Relaxed structures from a DFT study of Os on Si's site in SiC (P63mc)

They can include metastable forms and reference structures, such as a clean host or a free molecule. Learned potentials proposed many of the starting structures, and made any amorphous part.

A periodic cell (C80OsSi79, charge -1, net moment 1 μB), relaxed in HSE06:
160
Lattice="-6.1558 10.6622 0 7.6948 -2.6655 -10.0772 -12.3116 -5.3311 0" pbc="T T T"
Si -4.618 -2.675 -10.072
Si -6.159 -0.002 -10.074
Si -3.08 -0.005 -10.074
Si -7.703 2.67 -10.072
Si -4.62 2.667 -10.074
Si -1.538 2.665 -10.075
Si -3.075 5.332 -10.076
C -6.249 -5.279 -8.239
C -2.983 -5.277 -8.236
C -7.706 -2.655 -8.192
C -4.618 -2.668 -8.182
C 1.542 -2.664 -8.189
C 4.618 -2.665 -8.187
C -1.523 -2.649 -8.189
C -9.229 -0.015 -8.192
C -6.157 -0.001 -8.185
C -3.082 -0.002 -8.185
C -0.003 0.005 -8.188
C 3.056 0.003 -8.193
C -10.774 2.559 -8.237
C -7.697 2.666 -8.182
C -4.617 2.665 -8.184
C -1.543 2.659 -8.186
C 1.538 2.665 -8.188
C -6.132 5.336 -8.189
C -3.071 5.331 -8.187
C -0.007 5.311 -8.19
Os -4.617 -6.219 -7.561
Si 0.004 -3.552 -7.557
Si -6.174 -3.544 -7.554
Si -3.059 -3.54 -7.554
Si -7.698 -0.89 -7.559
Si -4.62 -0.893 -7.556
Si -1.537 -0.882 -7.558
Si 1.532 -0.886 -7.56
Si 4.596 -0.88 -7.556
Si -9.234 1.757 -7.554
Si -6.16 1.777 -7.556
Si -3.081 1.773 -7.557
Si 0 1.778 -7.559
Si 3.076 1.777 -7.559
Si -4.608 4.444 -7.558
Si -1.539 4.435 -7.559
Si 1.539 4.441 -7.559
Si -7.673 4.453 -7.553
Si -3.073 7.11 -7.559
Si -0.003 7.086 -7.554
C -7.695 -6.218 -5.66
C -9.234 -3.555 -5.664
C -6.157 -3.557 -5.659
C -3.076 -3.555 -5.659
C -10.773 -0.889 -5.664
C -7.697 -0.89 -5.663
C -4.619 -0.891 -5.661
C -1.539 -0.888 -5.663
C 1.538 -0.888 -5.665
C -12.31 1.776 -5.659
C -9.236 1.777 -5.659
C -6.159 1.777 -5.662
C -3.08 1.775 -5.663
C 0 1.777 -5.665
C -7.693 4.445 -5.657
C -4.615 4.443 -5.663
C -1.538 4.441 -5.664
C -6.154 7.109 -5.662
C -3.075 7.11 -5.665
C -10.772 4.442 -5.493
Si -9.23 -5.332 -5.04
Si -6.15 -5.335 -5.013
Si -7.692 -2.669 -5.04
Si -4.617 -2.673 -5.038
Si -1.541 -2.668 -5.04
Si -12.31 0.003 -5.04
Si -9.235 0.004 -5.04
Si -6.158 -0.001 -5.04
Si -3.081 -0.003 -5.041
Si 0 0 -5.04
Si -13.845 2.669 -5.038
Si -10.773 2.672 -5.012
Si -7.701 2.669 -5.039
Si -4.62 2.665 -5.042
Si -1.539 2.665 -5.041
Si 1.54 2.666 -5.04
Si -9.239 5.327 -5.013
Si -6.157 5.331 -5.039
Si -3.076 5.334 -5.042
Si -4.614 7.997 -5.042
C -9.234 -5.331 -3.152
C -10.771 -2.665 -3.154
C -7.694 -2.667 -3.152
C -12.311 -0.001 -3.152
C -9.234 0.001 -3.152
C -6.157 -0.001 -3.15
C -3.081 -0.002 -3.155
C 0 -0.001 -3.155
C -4.621 2.664 -3.156
C -1.541 2.665 -3.155
C -3.076 5.334 -3.156
C -7.695 7.996 -3.153
C -4.613 7.996 -3.156
C -4.616 -2.667 -3.147
C -10.774 2.648 -3.119
C -13.85 2.666 -3.146
C -7.696 2.666 -3.147
C -12.327 5.339 -3.119
C -9.219 5.339 -3.12
C -6.153 5.333 -3.149
Si -10.772 -4.444 -2.521
Si -7.701 -4.44 -2.505
Si -12.313 -1.776 -2.521
Si -9.228 -1.774 -2.524
Si -6.156 -1.779 -2.519
Si -3.077 -1.778 -2.519
Si -13.848 0.888 -2.518
Si -10.773 0.881 -2.505
Si -7.696 0.889 -2.519
Si -4.617 0.888 -2.521
Si -1.542 0.886 -2.522
Si -15.389 3.556 -2.518
Si -12.311 3.554 -2.51
Si -9.236 3.554 -2.512
Si -6.157 3.555 -2.52
Si -3.083 3.557 -2.527
Si -10.773 6.217 -2.511
Si -7.689 6.222 -2.507
Si -4.614 6.22 -2.521
Si -6.155 8.881 -2.526
C -10.768 -4.446 -0.635
C -12.312 -1.772 -0.636
C -9.224 -1.772 -0.644
C -6.152 -1.777 -0.624
C -13.85 0.887 -0.622
C -10.773 0.881 -0.612
C -7.693 0.89 -0.624
C -4.616 0.889 -0.625
C -1.545 0.884 -0.638
C -15.39 3.556 -0.622
C -12.314 3.553 -0.615
C -9.235 3.552 -0.616
C -6.159 3.555 -0.626
C -3.088 3.559 -0.648
C -13.856 6.223 -0.612
C -10.773 6.22 -0.616
C -7.691 6.22 -0.615
C -4.616 6.22 -0.628
C -9.232 8.885 -0.623
C -6.155 8.875 -0.647
Si -10.779 -2.669 -0.006
Si -7.697 -2.661 -0.001
Si -9.231 -0.006 -0.001
Si -6.154 0.001 -0.001
Si -3.072 0.003 0
Si -0.001 0.007 -0.008
Si -7.695 2.666 0
Si -4.614 2.669 -0.007
Si -1.534 2.661 -0.009
Si -6.153 5.332 0
Si -3.079 5.326 -0.006
Si -7.688 7.999 -0.002
Si -4.621 7.998 -0.005

A periodic cell (C80OsSi79), relaxed in HSE06:
160
Lattice="-6.1558 10.6622 0 7.6948 -2.6655 -10.0772 -12.3116 -5.3311 0" pbc="T T T"
Si 0 -5.334 -10.074
Si -1.54 -2.666 -10.076
Si 1.538 -2.668 -10.075
Si -3.08 0.001 -10.074
Si -0.001 0 -10.075
Si 3.078 -0.002 -10.076
C -6.157 -5.332 -8.189
C -3.088 -5.321 -8.192
C -7.7 -2.684 -8.19
C -4.613 -2.68 -8.192
C -1.54 -2.666 -8.187
C 1.537 -2.666 -8.187
C 4.614 -2.661 -8.189
C -6.157 -0.09 -8.223
C -9.236 -0.002 -8.187
C -3.075 -0.001 -8.185
C 0.001 -0.001 -8.186
C 3.075 -0.006 -8.187
C -10.792 2.669 -8.192
C -7.773 2.709 -8.224
C -4.537 2.711 -8.223
C -1.517 2.67 -8.189
C 1.545 2.664 -8.188
C -6.156 5.333 -8.185
C -3.064 5.347 -8.189
C 0.002 5.333 -8.189
Si -4.621 -6.219 -7.558
Si -6.156 -3.558 -7.558
Si -3.078 -3.555 -7.557
Si -0.001 -3.552 -7.556
Si -7.711 -0.915 -7.554
Si -4.602 -0.912 -7.553
Si -1.536 -0.89 -7.557
Si 1.538 -0.891 -7.557
Si 4.616 -0.888 -7.558
Si -9.265 1.775 -7.554
Os -6.155 1.777 -7.557
Si -3.045 1.777 -7.553
Si 0.011 1.777 -7.557
Si 3.076 1.768 -7.558
Si -1.533 4.446 -7.556
Si 1.538 4.441 -7.558
Si -7.708 4.466 -7.553
Si -4.601 4.47 -7.554
Si -3.076 7.116 -7.557
Si -0.009 7.109 -7.558
C -7.695 -6.219 -5.663
C -9.233 -3.556 -5.663
C -6.155 -3.555 -5.663
C -3.078 -3.555 -5.662
C -10.771 -0.888 -5.665
C -7.695 -0.893 -5.66
C -4.617 -0.892 -5.661
C -1.54 -0.889 -5.663
C 1.538 -0.89 -5.663
C -12.313 1.777 -5.664
C -9.237 1.778 -5.661
C -3.073 1.779 -5.66
C 0.003 1.777 -5.663
C -10.773 4.442 -5.663
C -7.697 4.443 -5.66
C -4.613 4.444 -5.661
C -1.537 4.443 -5.663
C -6.157 7.107 -5.662
C -3.078 7.109 -5.663
C -6.156 1.777 -5.545
Si -6.156 -5.331 -5.041
Si -7.695 -2.668 -5.039
Si -4.617 -2.666 -5.039
Si -1.539 -2.666 -5.039
Si -9.233 0 -5.038
Si -6.156 -0.011 -5.016
Si -3.079 0.001 -5.038
Si -0.001 -0.001 -5.041
Si 3.077 -0.001 -5.041
Si -10.774 2.666 -5.039
Si -7.704 2.67 -5.016
Si -4.607 2.671 -5.017
Si -1.535 2.667 -5.038
Si 1.541 2.666 -5.041
Si -9.234 5.331 -5.039
Si -6.155 5.329 -5.038
Si -3.076 5.332 -5.039
Si 0.003 5.331 -5.041
Si -4.618 7.996 -5.04
Si -1.539 7.997 -5.041
C -9.235 -5.332 -3.153
C -10.771 -2.663 -3.154
C -4.616 -2.664 -3.151
C -12.308 -0.001 -3.154
C -0.003 -0.001 -3.154
C -13.851 2.664 -3.152
C -12.31 5.332 -3.152
C -9.232 5.33 -3.151
C -3.078 5.33 -3.152
C -7.695 7.996 -3.15
C -4.618 7.995 -3.152
C -7.694 -2.667 -3.15
C -9.233 0 -3.148
C -6.156 -0.01 -3.129
C -3.079 0.001 -3.15
C -10.773 2.666 -3.15
C -7.703 2.67 -3.129
C -4.609 2.669 -3.13
C -1.537 2.667 -3.149
C -6.155 5.33 -3.149
Si -10.778 -4.44 -2.53
Si -7.695 -4.442 -2.524
Si -12.31 -1.777 -2.521
Si -9.233 -1.778 -2.519
Si -6.156 -1.783 -2.51
Si -3.077 -1.776 -2.52
Si -13.849 0.883 -2.528
Si -10.772 0.889 -2.519
Si -7.695 0.888 -2.513
Si -4.617 0.888 -2.514
Si -1.54 0.889 -2.521
Si -15.392 3.552 -2.525
Si -12.311 3.553 -2.524
Si -9.238 3.557 -2.51
Si -6.156 3.554 -2.513
Si -3.073 3.555 -2.512
Si -10.767 6.222 -2.527
Si -7.693 6.219 -2.519
Si -4.616 6.219 -2.52
Si -6.156 8.885 -2.52
C -10.786 -4.436 -0.64
C -12.312 -1.778 -0.627
C -9.233 -1.778 -0.623
C -6.156 -1.782 -0.617
C -13.85 0.874 -0.639
C -10.773 0.889 -0.623
C -7.696 0.888 -0.619
C -4.618 0.887 -0.62
C -1.542 0.89 -0.626
C -15.391 3.552 -0.632
C -12.31 3.553 -0.63
C -9.237 3.556 -0.617
C -6.156 3.554 -0.619
C -3.077 3.552 -0.62
C -13.851 6.22 -0.63
C -10.759 6.227 -0.637
C -7.69 6.22 -0.625
C -4.615 6.219 -0.624
C -9.231 8.888 -0.625
C -6.154 8.886 -0.625
Si -10.775 -2.664 -0.004
Si -12.31 -0.003 -0.004
Si -3.079 0.001 0
Si -0.005 0.001 -0.005
Si -13.851 2.651 -0.031
Si -1.538 2.665 0
Si -15.403 5.337 -0.031
Si -12.298 5.338 -0.03
Si -9.228 5.333 -0.001
Si -6.153 5.331 0.001
Si -3.078 5.327 -0.002
Si -10.768 7.999 -0.001
Si -7.693 7.997 -0.002
Si -4.616 7.997 0

A periodic cell (C80OsSi79, charge +1, net moment 1 μB), relaxed in HSE06:
160
Lattice="-6.1558 10.6622 0 7.6948 -2.6655 -10.0772 -12.3116 -5.3311 0" pbc="T T T"
Si -4.615 -7.992 -10.074
Si 4.617 -2.659 -10.073
Si -9.229 0 -10.073
Si -1.542 2.666 -10.076
Si 1.542 2.667 -10.076
Si -3.082 5.33 -10.074
Si 0 5.335 -10.074
C -6.156 -5.332 -8.189
C -3.081 -5.341 -8.196
C -7.697 -2.665 -8.19
C -4.627 -2.662 -8.199
C -1.54 -2.665 -8.17
C 1.548 -2.662 -8.198
C 4.619 -2.664 -8.187
C -9.233 0 -8.187
C -6.157 -0.001 -8.19
C -3.083 0.004 -8.191
C 0.005 0.005 -8.189
C 3.079 0.002 -8.188
C -10.772 2.663 -8.188
C -7.695 2.664 -8.189
C -4.618 2.664 -8.191
C -1.539 2.666 -8.187
C 1.54 2.669 -8.189
C -6.154 5.321 -8.198
C -3.079 5.33 -8.186
C 0 5.331 -8.189
Si -4.621 -6.226 -7.561
Si -6.163 -3.555 -7.563
Si -3.103 -3.568 -7.6
Si 0.024 -3.567 -7.6
Si -7.696 -0.889 -7.558
Si -4.622 -0.888 -7.563
Si -1.539 -0.867 -7.59
Si 1.544 -0.887 -7.562
Si 4.617 -0.888 -7.558
Si -9.233 1.776 -7.558
Si -6.156 1.775 -7.559
Si -3.08 1.782 -7.56
Si 0.003 1.785 -7.559
Si 3.077 1.779 -7.559
Si -7.695 4.437 -7.561
Si -4.615 4.437 -7.562
Si -1.538 4.444 -7.557
Si 1.54 4.445 -7.557
Si -3.072 7.108 -7.562
Si 0.001 7.107 -7.558
C -7.694 -6.221 -5.664
C -9.235 -3.553 -5.664
C -6.165 -3.558 -5.666
C -3.142 -3.612 -5.697
C -10.771 -0.884 -5.663
C -7.697 -0.89 -5.663
C -4.621 -0.89 -5.664
C 1.544 -0.888 -5.664
C -1.537 -0.793 -5.67
C -12.313 1.772 -5.664
C -9.234 1.774 -5.663
C -6.155 1.774 -5.663
C -3.082 1.79 -5.665
C 0.007 1.795 -5.664
C -10.783 4.426 -5.665
C -7.695 4.432 -5.663
C -4.61 4.433 -5.666
C -1.539 4.443 -5.663
C -6.094 7.055 -5.7
C -3.07 7.105 -5.666
Os -1.541 -2.657 -5.082
Si -9.225 -5.327 -5.039
Si -6.158 -5.336 -5.038
Si -10.766 -2.654 -5.037
Si -7.702 -2.664 -5.038
Si -4.654 -2.656 -5.028
Si -9.234 0 -5.039
Si -6.165 0.001 -5.038
Si -3.116 0.033 -5.024
Si 0.041 0.038 -5.024
Si -13.843 2.666 -5.039
Si -10.776 2.653 -5.038
Si -7.696 2.653 -5.038
Si -4.621 2.664 -5.036
Si -1.538 2.672 -5.037
Si -9.246 5.279 -5.025
Si -6.146 5.285 -5.025
Si -3.075 5.328 -5.039
Si 0 5.33 -5.039
Si -4.58 8.008 -5.027
C -9.232 -5.331 -3.151
C -13.848 2.666 -3.152
C -1.54 2.666 -3.15
C -12.31 5.33 -3.151
C -3.079 5.331 -3.152
C -10.771 -2.662 -3.149
C -7.697 -2.666 -3.15
C -4.623 -2.666 -3.148
C -12.312 0 -3.15
C -9.234 0.001 -3.149
C -6.157 0.001 -3.148
C -3.085 0.007 -3.144
C 0.007 0.008 -3.144
C -10.773 2.663 -3.149
C -7.695 2.665 -3.148
C -4.619 2.668 -3.149
C -9.235 5.327 -3.145
C -6.155 5.329 -3.145
C -7.697 8.018 -3.107
C -4.611 7.996 -3.148
Si -10.764 -4.435 -2.514
Si -7.694 -4.443 -2.52
Si -12.312 -1.776 -2.52
Si -9.234 -1.774 -2.519
Si -6.165 -1.775 -2.516
Si -3.11 -1.759 -2.498
Si -13.851 0.889 -2.521
Si -10.774 0.886 -2.52
Si -7.698 0.888 -2.518
Si -4.624 0.896 -2.514
Si -1.539 0.894 -2.515
Si -9.236 3.546 -2.514
Si -6.156 3.549 -2.513
Si -15.38 3.556 -2.516
Si -12.311 3.553 -2.52
Si -3.078 3.555 -2.518
Si -10.777 6.217 -2.516
Si -7.695 6.195 -2.508
Si -4.613 6.218 -2.516
Si -6.125 8.902 -2.499
C -10.77 -4.443 -0.624
C -12.312 -1.777 -0.626
C -9.234 -1.776 -0.622
C -6.157 -1.777 -0.624
C -13.854 0.89 -0.628
C -10.774 0.888 -0.623
C -7.695 0.89 -0.621
C -4.616 0.893 -0.624
C -1.538 0.889 -0.623
C -15.389 3.554 -0.624
C -12.313 3.554 -0.626
C -9.234 3.554 -0.621
C -6.155 3.556 -0.622
C -3.078 3.555 -0.624
C -13.85 6.217 -0.628
C -10.773 6.221 -0.624
C -7.696 6.222 -0.621
C -4.617 6.221 -0.625
C -9.239 8.89 -0.613
C -6.152 8.888 -0.615
Si -10.774 -2.669 -0.008
Si -7.695 -2.671 -0.009
Si -12.318 0.001 -0.011
Si -9.235 0.001 -0.007
Si -6.152 0.003 -0.008
Si -13.851 2.665 -0.002
Si -10.776 2.667 -0.006
Si -7.693 2.668 -0.004
Si -4.615 2.669 0.001
Si -1.54 2.667 -0.002
Si -15.388 5.33 -0.001
Si -12.313 5.33 -0.003
Si -3.078 5.332 -0.002

A periodic cell (C80OsSi79, charge +2, net moment 2 μB), relaxed in HSE06:
160
Lattice="-6.1558 10.6622 0 7.6948 -2.6655 -10.0772 -12.3116 -5.3311 0" pbc="T T T"
Si -4.613 -7.994 -10.074
Si -0.059 -5.357 -10.058
Si -6.154 -5.319 -10.076
Si -3.089 -5.334 -10.076
Si -1.547 -2.663 -10.075
Si 1.533 -2.604 -10.058
Si 4.625 -2.602 -10.058
Si -9.224 -0.005 -10.075
Si -6.163 -0.01 -10.076
Si -3.079 -0.008 -10.075
Si 0.006 0.003 -10.074
Si 3.081 0.016 -10.075
Si -4.669 2.627 -10.058
Si -1.488 2.629 -10.058
Si -7.71 2.656 -10.075
Si 1.555 2.66 -10.075
Si 0.059 5.306 -10.058
C -6.155 -5.329 -8.189
C -3.081 -5.331 -8.188
C -7.694 -2.666 -8.188
C -4.616 -2.665 -8.189
C -1.539 -2.666 -8.189
C 1.536 -2.659 -8.185
C 4.621 -2.659 -8.185
C -9.231 -0.001 -8.189
C -6.156 -0.003 -8.189
C -3.078 0 -8.189
C 0 0 -8.189
C 3.078 0.002 -8.188
C -10.773 2.665 -8.189
C -7.697 2.664 -8.188
C -4.621 2.658 -8.185
C -1.535 2.659 -8.185
C 1.541 2.665 -8.188
C -6.164 5.331 -8.185
C -3.078 5.331 -8.174
C 0.008 5.331 -8.185
Si -4.619 -6.219 -7.557
Si -6.155 -3.551 -7.56
Si -3.081 -3.554 -7.56
Si -0.008 -3.55 -7.553
Si -7.694 -0.891 -7.557
Si -4.618 -0.891 -7.56
Si -1.539 -0.889 -7.557
Si 4.62 -0.873 -7.551
Si -9.235 1.774 -7.555
Si -6.168 1.766 -7.552
Si -3.078 1.768 -7.553
Si 3.082 1.779 -7.555
Si -7.71 4.436 -7.552
Si 0.009 7.113 -7.551
Si 1.539 -0.875 -7.549
Si 0.012 1.77 -7.548
Si -4.664 4.415 -7.539
Si -1.491 4.416 -7.538
Si 1.555 4.438 -7.549
Si -3.077 7.162 -7.539
C -7.696 -6.22 -5.661
C -9.235 -3.555 -5.662
C -6.157 -3.554 -5.662
C -3.077 -3.555 -5.663
C -10.772 -0.889 -5.66
C -7.695 -0.889 -5.663
C -4.617 -0.887 -5.663
C -1.538 -0.888 -5.663
C 1.539 -0.888 -5.66
C -12.311 1.777 -5.663
C -9.234 1.776 -5.662
C -6.156 1.778 -5.662
C -3.077 1.779 -5.664
C 0.001 1.777 -5.66
C -10.773 4.442 -5.663
C -7.694 4.441 -5.662
C -4.616 4.443 -5.662
C -1.539 4.443 -5.662
C -6.154 7.107 -5.664
C -3.078 7.107 -5.662
Si -4.617 -2.666 -5.059
Si -6.157 -5.333 -5.049
Si -10.772 -2.666 -5.037
Si -7.699 -2.666 -5.049
Si -1.537 -2.665 -5.05
Si -12.305 0.003 -5.035
Si -9.233 0.001 -5.039
Si -6.158 0.001 -5.049
Si -3.076 0.001 -5.049
Si 0 0 -5.038
Si 3.077 0.001 -5.037
Si -13.845 2.668 -5.036
Si -10.771 2.665 -5.04
Si -7.697 2.664 -5.039
Si -4.617 2.66 -5.038
Si -1.537 2.661 -5.036
Si -9.233 5.328 -5.049
Si -6.16 5.333 -5.038
Si -3.077 5.331 -5.035
Si -4.62 8 -5.036
C -7.702 -2.668 -3.152
C -12.312 0 -3.15
C -6.157 0.007 -3.152
C -3.076 0.008 -3.153
C -13.852 2.664 -3.151
C -7.694 2.666 -3.15
C -4.616 2.667 -3.151
C -1.539 2.668 -3.151
C -12.317 5.326 -3.152
C -9.228 5.327 -3.153
C -6.154 5.33 -3.151
C -3.078 5.331 -3.153
C -7.687 7.994 -3.153
C -4.615 7.995 -3.151
C -9.235 -5.332 -3.149
C -10.774 -2.666 -3.149
C -4.616 -2.666 -3.142
C -9.234 0 -3.149
C 0.001 0 -3.149
C -10.773 2.665 -3.15
Si -6.175 -1.767 -2.577
Si -3.059 -1.766 -2.577
Si -10.773 6.198 -2.577
Si -10.773 -4.441 -2.52
Si -7.702 -4.446 -2.525
Si -12.311 -1.776 -2.52
Si -9.242 -1.775 -2.524
Si -13.85 0.887 -2.52
Si -10.774 0.887 -2.52
Si -7.701 0.892 -2.525
Si -4.617 0.895 -2.526
Si -1.532 0.894 -2.524
Si -12.313 3.545 -2.525
Si -9.234 3.546 -2.525
Si -15.389 3.553 -2.521
Si -6.156 3.554 -2.521
Si -3.076 3.556 -2.52
Si -7.688 6.216 -2.526
Si -4.614 6.219 -2.52
Si -6.147 8.888 -2.524
C -10.775 -4.442 -0.625
C -12.312 -1.775 -0.626
C -9.242 -1.774 -0.627
C -6.209 -1.747 -0.641
C -13.85 0.887 -0.626
C -10.773 0.888 -0.625
C -7.702 0.892 -0.628
C -4.616 0.896 -0.627
C -1.532 0.895 -0.628
C -12.313 3.544 -0.628
C -9.234 3.546 -0.628
C -15.389 3.552 -0.626
C -6.156 3.554 -0.626
C -3.076 3.556 -0.626
C -13.858 6.215 -0.626
C -10.773 6.159 -0.641
C -7.687 6.216 -0.627
C -4.614 6.219 -0.626
C -9.18 8.916 -0.641
C -6.147 8.888 -0.628
Si -15.386 0.001 0
Si -12.313 0 0
Os -10.772 7.997 -0.036

A periodic cell (C80OsSi79, charge +1, net moment 1 μB), relaxed in HSE06:
160
Lattice="-6.1558 10.6622 0 7.6948 -2.6655 -10.0772 -12.3116 -5.3311 0" pbc="T T T"
Si -4.613 -7.994 -10.076
Si -0.05 -5.346 -10.066
Si 1.53 -2.63 -10.067
Si 4.629 -2.613 -10.064
Si -4.654 2.63 -10.066
Si -1.512 2.641 -10.067
Si 0.052 5.315 -10.063
C -6.155 -5.327 -8.188
C -3.08 -5.331 -8.189
C -7.694 -2.666 -8.189
C -4.616 -2.664 -8.189
C -1.539 -2.666 -8.19
C 1.536 -2.661 -8.188
C 4.62 -2.656 -8.184
C -9.23 -0.001 -8.189
C -6.155 -0.002 -8.189
C -3.078 0 -8.19
C 0 0 -8.19
C 3.077 0.001 -8.19
C -10.773 2.665 -8.189
C -7.697 2.664 -8.19
C -4.619 2.662 -8.186
C -1.536 2.661 -8.188
C 1.54 2.665 -8.19
C -6.16 5.33 -8.186
C 0.01 5.329 -8.183
C -3.06 5.342 -8.148
Si -4.618 -6.219 -7.559
Si -6.154 -3.551 -7.559
Si -3.08 -3.554 -7.56
Si -0.004 -3.552 -7.557
Si -7.694 -0.89 -7.558
Si -4.617 -0.889 -7.56
Si -1.539 -0.889 -7.559
Si 1.538 -0.881 -7.554
Si 4.619 -0.878 -7.554
Si -9.234 1.775 -7.557
Si -6.162 1.772 -7.556
Si -3.078 1.773 -7.557
Si 0.006 1.772 -7.554
Si 3.079 1.777 -7.559
Si -7.702 4.439 -7.556
Si 1.55 4.439 -7.552
Si 0.004 7.11 -7.554
Si -4.638 4.43 -7.549
Si -1.508 4.425 -7.539
Si -3.078 7.144 -7.539
C -7.697 -6.218 -5.664
C -9.236 -3.556 -5.666
C -6.155 -3.553 -5.661
C -3.077 -3.554 -5.663
C -10.77 -0.89 -5.661
C -7.694 -0.888 -5.665
C -4.616 -0.887 -5.663
C -1.538 -0.888 -5.665
C 1.538 -0.888 -5.663
C -12.312 1.777 -5.662
C -9.234 1.777 -5.664
C -6.156 1.779 -5.666
C -3.077 1.779 -5.665
C 0 1.776 -5.663
C -10.773 4.442 -5.665
C -7.693 4.441 -5.666
C -4.614 4.444 -5.663
C -1.533 4.442 -5.654
C -6.154 7.108 -5.665
C -3.077 7.113 -5.655
Si -9.231 5.328 -5.05
Si -6.158 -5.333 -5.048
Si -7.7 -2.667 -5.049
Si -4.616 -2.665 -5.047
Si -1.536 -2.665 -5.047
Si -12.305 0.002 -5.035
Si -9.232 0 -5.04
Si -6.157 0.004 -5.05
Si -3.076 0.002 -5.047
Si 0 0 -5.039
Si 3.077 0.001 -5.039
Si -13.847 2.669 -5.036
Si -10.772 2.665 -5.041
Si -7.695 2.665 -5.042
Si -4.616 2.664 -5.041
Si -1.537 2.663 -5.036
Si 1.539 2.665 -5.039
Si -6.157 5.332 -5.041
Si -3.074 5.333 -5.037
Si -4.618 8 -5.036
C -9.236 -5.332 -3.151
C -10.776 -2.667 -3.151
C -7.706 -2.669 -3.16
C -9.234 0 -3.15
C -6.157 0.01 -3.162
C -3.076 0.007 -3.154
C -13.851 2.664 -3.15
C -10.773 2.665 -3.151
C -7.694 2.666 -3.153
C -4.617 2.667 -3.153
C -1.539 2.667 -3.15
C -12.319 5.324 -3.159
C -9.226 5.325 -3.162
C -6.154 5.331 -3.153
C -3.078 5.331 -3.152
C -7.688 7.995 -3.154
C -4.616 7.996 -3.15
C -4.616 -2.665 -3.133
C -12.311 0.001 -3.149
C 0 0 -3.15
Si -6.18 -1.763 -2.563
Si -3.058 -1.766 -2.554
Si -10.772 6.192 -2.563
Si -10.773 -4.442 -2.52
Si -7.699 -4.445 -2.524
Si -12.312 -1.775 -2.52
Si -9.242 -1.777 -2.524
Si -13.851 0.887 -2.52
Si -10.773 0.888 -2.52
Si -7.699 0.891 -2.526
Si -4.618 0.892 -2.526
Si -1.534 0.894 -2.521
Si -12.314 3.547 -2.524
Si -9.233 3.549 -2.527
Si -15.389 3.553 -2.52
Si -6.156 3.554 -2.523
Si -3.078 3.555 -2.52
Si -7.692 6.217 -2.526
Si -4.615 6.219 -2.52
Si -6.148 8.887 -2.521
C -6.236 -1.751 -0.662
C -10.79 6.137 -0.662
C -10.775 -4.442 -0.625
C -12.314 -1.772 -0.626
C -9.252 -1.776 -0.628
C -13.853 0.884 -0.625
C -10.774 0.889 -0.625
C -7.702 0.892 -0.629
C -4.62 0.892 -0.628
C -1.528 0.903 -0.626
C -12.318 3.538 -0.628
C -9.234 3.546 -0.63
C -15.387 3.551 -0.626
C -6.157 3.554 -0.627
C -3.08 3.554 -0.626
C -13.86 6.214 -0.626
C -7.692 6.216 -0.628
C -4.616 6.218 -0.626
C -9.15 8.934 -0.633
C -6.138 8.888 -0.626
Si -13.849 -2.653 0.001
Si -10.785 -2.667 -0.001
Si -12.313 0.001 -0.001
Si -9.24 0 -0.001
Si -16.917 2.662 0.001
Si -13.856 2.655 -0.001
Si -10.775 2.661 -0.001
Si -7.692 2.667 0
Si -4.618 2.674 -0.001
Si -15.4 5.324 -0.001
Si -6.148 5.327 -0.001
Si -3.078 5.329 -0.001
Os -10.765 8.001 -0.046
